Relaxed surfaces of Pt4Te11NiIrI4Cu4 (C2/m)

Miller indices refer to the conventional cell with roughly a = 13.8 Å, b = 8.0 Å, c = 23.8 Å, beta = 89.8°. A slab's termination, or an adsorbate's site, needn't be the most stable one. Unless it was free, the lattice is the bulk crystal's, which may come from another functional.

A (001) slab (8 Cu, 8 I, 2 Ir, 2 Ni, 8 Pt and 22 Te atoms), relaxed in r2SCAN with the first 26 atoms held:
50
Lattice="7.9633 0 0 3.9817 6.9061 0 0 0 33.8857" pbc="T T F"
Te 1.913 1.079 5.836
Te 6.051 1.079 5.836
Te 7.963 4.646 5.849
Te 3.982 4.755 5.845
Pt 5.992 3.474 7.155
Pt 9.935 3.474 7.155
Ir 7.963 6.887 7.164
Ni 7.963 0.014 7.278
Te 7.963 2.306 8.544
I 3.982 2.276 8.583
Te 5.998 5.77 8.558
Te 9.929 5.77 8.558
Cu 7.963 3.154 11.147
Cu 6.705 5.324 11.142
Cu 9.222 5.324 11.142
I 2.023 1.152 11.473
I 5.941 1.152 11.473
I 3.982 4.564 11.52
Cu 3.982 2.294 12.803
Cu 7.963 4.609 13.141
I 7.963 2.339 14.424
I 6.004 5.75 14.471
I 9.922 5.75 14.471
Cu 2.723 1.578 14.801
Cu 5.24 1.578 14.801
Cu 3.982 3.749 14.797
I 7.963 4.624 17.334
Te 2.015 1.12 17.371
Te 5.949 1.12 17.371
Te 3.982 4.591 17.38
Ni 3.982 6.882 18.713
Ir 3.982 0.003 18.79
Pt 2.01 3.419 18.788
Pt 5.953 3.419 18.788
Te 3.982 2.243 20.074
Te 7.963 2.173 20.083
Te 5.921 5.798 20.098
Te 10.005 5.798 20.098
Te 1.99 1.148 22.928
Te 5.974 1.148 22.928
Te 3.982 4.61 22.935
Te 7.963 4.605 22.905
Pt 5.974 3.454 24.302
Pt 9.952 3.454 24.302
Pt 3.982 6.905 24.306
Pt 7.963 6.901 24.301
Te 3.982 2.298 25.707
Te 7.963 2.302 25.72
Te 5.973 5.752 25.715
Te 9.954 5.752 25.715

A (001) slab (8 Cu, 8 I, 2 Ir, 2 Ni, 8 Pt and 22 Te atoms), relaxed in r2SCAN with the first 24 atoms held:
50
Lattice="7.9633 0 0 3.9817 6.9061 0 0 0 33.8857" pbc="T T F"
Te 3.982 2.303 5.736
Te 7.963 2.306 5.722
Te 5.972 5.757 5.727
Te 9.954 5.757 5.727
Pt 7.963 0.004 7.136
Pt 5.974 3.458 7.139
Pt 9.953 3.458 7.139
Pt 7.963 6.905 7.141
Te 1.99 1.153 8.514
Te 5.974 1.153 8.514
Te 3.982 4.615 8.507
Te 7.963 4.609 8.537
Te 3.982 2.246 11.373
Te 7.963 2.179 11.37
Te 5.923 5.8 11.352
Te 10.003 5.8 11.352
Ir 3.982 0.007 12.654
Pt 2.01 3.424 12.655
Pt 5.953 3.424 12.655
Ni 3.982 6.885 12.729
Te 3.982 4.598 14.05
Te 2.012 1.122 14.058
Te 5.951 1.122 14.058
I 7.963 4.629 14.102
Cu 2.72 1.577 16.621
Cu 5.244 1.577 16.621
Cu 3.982 3.757 16.637
I 6.014 5.751 16.945
I 9.913 5.751 16.945
I 7.963 2.348 17.018
Cu 7.963 4.611 18.36
Cu 3.982 2.28 18.644
I 3.982 4.553 19.932
I 2.027 1.143 20.014
I 5.936 1.143 20.014
Cu 7.963 3.134 20.365
Cu 6.699 5.313 20.378
Cu 9.228 5.313 20.378
I 3.982 2.269 22.905
Te 5.995 5.76 22.936
Te 9.931 5.76 22.936
Te 7.963 2.295 22.952
Ni 7.963 0.002 24.215
Pt 5.991 3.464 24.34
Pt 9.936 3.464 24.34
Ir 7.963 6.878 24.328
Te 7.963 4.639 25.646
Te 1.914 1.069 25.658
Te 6.05 1.069 25.658
Te 3.982 4.743 25.65

A (001) slab with H added as an adsorbate (8 Cu, 1 H, 8 I, 2 Ir, 2 Ni, 8 Pt and 22 Te atoms), relaxed in r2SCAN with the first 24 atoms held:
51
Lattice="7.9633 0 0 3.9817 6.9061 0 0 0 33.8857" pbc="T T F"
Te 3.982 2.303 5.736
Te 7.963 2.306 5.722
Te 5.972 5.757 5.727
Te 9.954 5.757 5.727
Pt 7.963 0.004 7.136
Pt 5.974 3.458 7.139
Pt 9.953 3.458 7.139
Pt 7.963 6.905 7.141
Te 1.99 1.153 8.514
Te 5.974 1.153 8.514
Te 3.982 4.615 8.507
Te 7.963 4.609 8.537
Te 3.982 2.246 11.373
Te 7.963 2.179 11.37
Te 5.923 5.8 11.352
Te 10.003 5.8 11.352
Ir 3.982 0.007 12.654
Pt 2.01 3.424 12.655
Pt 5.953 3.424 12.655
Ni 3.982 6.885 12.729
Te 3.982 4.598 14.05
Te 2.012 1.122 14.058
Te 5.951 1.122 14.058
I 7.963 4.629 14.102
Cu 2.639 1.879 16.549
Cu 5.036 1.403 16.571
Cu 4.257 3.714 16.574
I 8.123 2.386 17.041
I 5.959 5.602 17.025
I 9.814 5.89 16.963
Cu 7.979 4.599 18.477
Cu 3.939 2.327 18.624
I 2.065 1.05 20.026
I 5.949 1.349 20.026
I 3.725 4.577 19.954
Cu 7.591 3.254 20.55
Cu 6.891 5.582 20.47
Cu 9.25 5.055 20.584
I 3.848 2.363 22.946
Te 5.99 5.763 22.935
Te 7.856 2.339 23.064
Te 9.84 5.913 23.059
Ni 7.97 0.031 24.216
Ir 3.831 0.078 24.413
Pt 5.872 3.538 24.423
Pt 9.823 3.58 24.409
H 6.937 0.604 25.435
Te 1.763 1.168 25.707
Te 7.849 4.731 25.721
Te 3.9 4.851 25.693
Te 5.462 1.398 26.058

A (001) slab with H added as an adsorbate (8 Cu, 1 H, 8 I, 2 Ir, 2 Ni, 8 Pt and 22 Te atoms), relaxed in r2SCAN with the first 24 atoms held:
51
Lattice="7.9633 0 0 3.9817 6.9061 0 0 0 33.8857" pbc="T T F"
Te 3.982 2.303 5.736
Te 7.963 2.306 5.722
Te 5.972 5.757 5.727
Te 9.954 5.757 5.727
Pt 7.963 0.004 7.136
Pt 5.974 3.458 7.139
Pt 9.953 3.458 7.139
Pt 7.963 6.905 7.141
Te 1.99 1.153 8.514
Te 5.974 1.153 8.514
Te 3.982 4.615 8.507
Te 7.963 4.609 8.537
Te 3.982 2.246 11.373
Te 7.963 2.179 11.37
Te 5.923 5.8 11.352
Te 10.003 5.8 11.352
Ir 3.982 0.007 12.654
Pt 2.01 3.424 12.655
Pt 5.953 3.424 12.655
Ni 3.982 6.885 12.729
Te 3.982 4.598 14.05
Te 2.012 1.122 14.058
Te 5.951 1.122 14.058
I 7.963 4.629 14.102
Cu 2.926 1.363 16.566
Cu 5.317 1.86 16.568
Cu 3.687 3.674 16.556
I 9.993 5.601 17.015
I 6.082 5.867 17.017
I 7.8 2.367 17.068
Cu 7.958 4.624 18.414
Cu 3.977 2.304 18.616
I 5.838 1.02 20.038
I 1.968 1.286 20.045
I 4.129 4.534 20.079
Cu 8.225 3.196 20.414
Cu 6.633 5.046 20.476
Cu 9.018 5.507 20.484
Te 7.947 2.293 22.914
I 3.983 2.238 22.984
Te 9.909 5.733 22.998
Te 6.037 5.765 22.995
Ni 3.982 6.862 24.232
Pt 9.907 3.425 24.381
Pt 6.006 3.461 24.38
Ir 7.985 6.882 24.554
Te 1.781 1.058 25.715
Te 6.206 1.106 25.711
Te 7.966 4.554 25.733
Te 3.958 4.694 25.716
H 4.002 0.481 26.061

A (001) slab (8 Cu, 8 I, 2 Ir, 2 Ni, 8 Pt and 22 Te atoms), relaxed in r2SCAN with the first 24 atoms held:
50
Lattice="7.9633 0 0 3.9817 6.9061 0 0 0 33.8857" pbc="T T F"
Te 3.982 2.303 5.736
Te 7.963 2.306 5.722
Te 5.972 5.757 5.727
Te 9.954 5.757 5.727
Pt 7.963 0.004 7.136
Pt 5.974 3.458 7.139
Pt 9.953 3.458 7.139
Pt 7.963 6.905 7.141
Te 1.99 1.153 8.514
Te 5.974 1.153 8.514
Te 3.982 4.615 8.507
Te 7.963 4.609 8.537
Te 3.982 2.246 11.373
Te 7.963 2.179 11.37
Te 5.923 5.8 11.352
Te 10.003 5.8 11.352
Ir 3.982 0.007 12.654
Pt 2.01 3.424 12.655
Pt 5.953 3.424 12.655
Ni 3.982 6.885 12.729
Te 3.982 4.598 14.05
Te 2.012 1.122 14.058
Te 5.951 1.122 14.058
I 7.963 4.629 14.102
Cu 5.049 1.397 16.559
Cu 2.646 1.855 16.565
Cu 4.247 3.708 16.587
I 5.964 5.608 16.971
I 9.826 5.887 16.988
I 8.132 2.381 17.063
Cu 7.977 4.617 18.448
Cu 3.987 2.287 18.627
I 3.819 4.534 19.948
I 2.137 1.007 20.025
I 6.007 1.302 20.044
Cu 7.676 3.206 20.485
Cu 9.324 5.003 20.511
Cu 6.947 5.532 20.52
I 3.989 2.292 22.958
Te 7.984 2.317 23.021
Te 5.985 5.771 23.002
Te 9.931 5.799 23.001
Ni 7.964 0.026 24.284
Pt 6.006 3.474 24.408
Pt 9.947 3.504 24.405
Ir 7.95 6.903 24.389
Te 1.912 1.109 25.715
Te 6.044 1.076 25.725
Te 7.968 4.667 25.712
Te 4.007 4.764 25.715

A (001) slab with S added as an adsorbate (8 Cu, 8 I, 2 Ir, 2 Ni, 8 Pt, 1 S and 22 Te atoms), relaxed in r2SCAN with the first 24 atoms held:
51
Lattice="7.9633 0 0 3.9817 6.9061 0 0 0 33.8857" pbc="T T F"
Te 3.982 2.303 5.736
Te 7.963 2.306 5.722
Te 5.972 5.757 5.727
Te 9.954 5.757 5.727
Pt 7.963 0.004 7.136
Pt 5.974 3.458 7.139
Pt 9.953 3.458 7.139
Pt 7.963 6.905 7.141
Te 1.99 1.153 8.514
Te 5.974 1.153 8.514
Te 3.982 4.615 8.507
Te 7.963 4.609 8.537
Te 3.982 2.246 11.373
Te 7.963 2.179 11.37
Te 5.923 5.8 11.352
Te 10.003 5.8 11.352
Ir 3.982 0.007 12.654
Pt 2.01 3.424 12.655
Pt 5.953 3.424 12.655
Ni 3.982 6.885 12.729
Te 3.982 4.598 14.05
Te 2.012 1.122 14.058
Te 5.951 1.122 14.058
I 7.963 4.629 14.102
Cu 2.922 1.382 16.563
Cu 5.313 1.874 16.564
Cu 3.691 3.697 16.564
I 7.797 2.369 17.032
I 9.968 5.6 16.986
I 6.123 5.876 16.994
Cu 7.975 4.576 18.479
Cu 3.974 2.32 18.621
I 5.829 1.054 20.022
I 1.953 1.368 20.034
I 4.165 4.577 19.96
Cu 6.617 5.053 20.51
Cu 8.975 5.601 20.505
Cu 8.279 3.266 20.603
I 3.987 2.36 23.005
Te 6.107 5.819 23.013
Te 9.836 5.788 23.007
Te 7.946 2.258 23.106
Ni 3.978 6.796 23.879
Ir 3.998 0.078 24.483
Pt 9.925 3.528 24.482
Pt 5.99 3.555 24.486
Te 3.966 5.006 25.577
Te 7.966 4.72 25.793
Te 2.215 1.308 26.038
Te 5.765 1.333 26.039
S 3.984 1.946 27.634

A (001) slab with S added as an adsorbate (8 Cu, 8 I, 2 Ir, 2 Ni, 8 Pt, 1 S and 22 Te atoms), relaxed in r2SCAN with the first 24 atoms held:
51
Lattice="7.9633 0 0 3.9817 6.9061 0 0 0 33.8857" pbc="T T F"
Te 3.982 2.303 5.736
Te 7.963 2.306 5.722
Te 5.972 5.757 5.727
Te 9.954 5.757 5.727
Pt 7.963 0.004 7.136
Pt 5.974 3.458 7.139
Pt 9.953 3.458 7.139
Pt 7.963 6.905 7.141
Te 1.99 1.153 8.514
Te 5.974 1.153 8.514
Te 3.982 4.615 8.507
Te 7.963 4.609 8.537
Te 3.982 2.246 11.373
Te 7.963 2.179 11.37
Te 5.923 5.8 11.352
Te 10.003 5.8 11.352
Ir 3.982 0.007 12.654
Pt 2.01 3.424 12.655
Pt 5.953 3.424 12.655
Ni 3.982 6.885 12.729
Te 3.982 4.598 14.05
Te 2.012 1.122 14.058
Te 5.951 1.122 14.058
I 7.963 4.629 14.102
Cu 2.906 1.38 16.546
Cu 5.303 1.852 16.584
Cu 3.687 3.692 16.581
I 9.951 5.606 16.95
I 6.091 5.884 16.996
I 7.778 2.383 17.058
Cu 7.929 4.613 18.459
Cu 3.927 2.278 18.629
I 4.097 4.533 19.938
I 5.777 0.996 19.997
I 1.9 1.306 20.064
Cu 8.21 3.222 20.513
Cu 6.551 5.007 20.505
Cu 8.923 5.546 20.53
I 3.942 2.292 22.974
Te 7.885 2.329 23.03
Te 5.958 5.78 23.005
Te 9.9 5.776 22.985
Ni 7.898 0.016 24.289
Pt 5.93 3.504 24.446
Pt 9.873 3.505 24.423
Ir 7.957 6.882 24.406
Te 1.904 1.072 25.655
Te 6.014 1.092 25.743
Te 7.915 4.664 25.747
Te 3.895 4.779 25.741
S 1.729 0.86 27.9
